Relaxed crystal structures

FeTiO3 (Cc), relaxed in r2SCAN+U:
{"group": "Cc", "cell": {"a": 8.97, "b": 5.092, "c": 5.436, "beta": 121.92}, "sites": [["Fe", "4a", 0, 0.2501, 0], ["Ti", "4a", 0.2219, 0.248, 0.6402], ["O", "4a", 0.1273, 0.0459, 0.8171], ["O", "4a", 0.2551, 0.4345, 0.3294], ["O", "4a", 0.449, 0.1165, 0.8338]]}
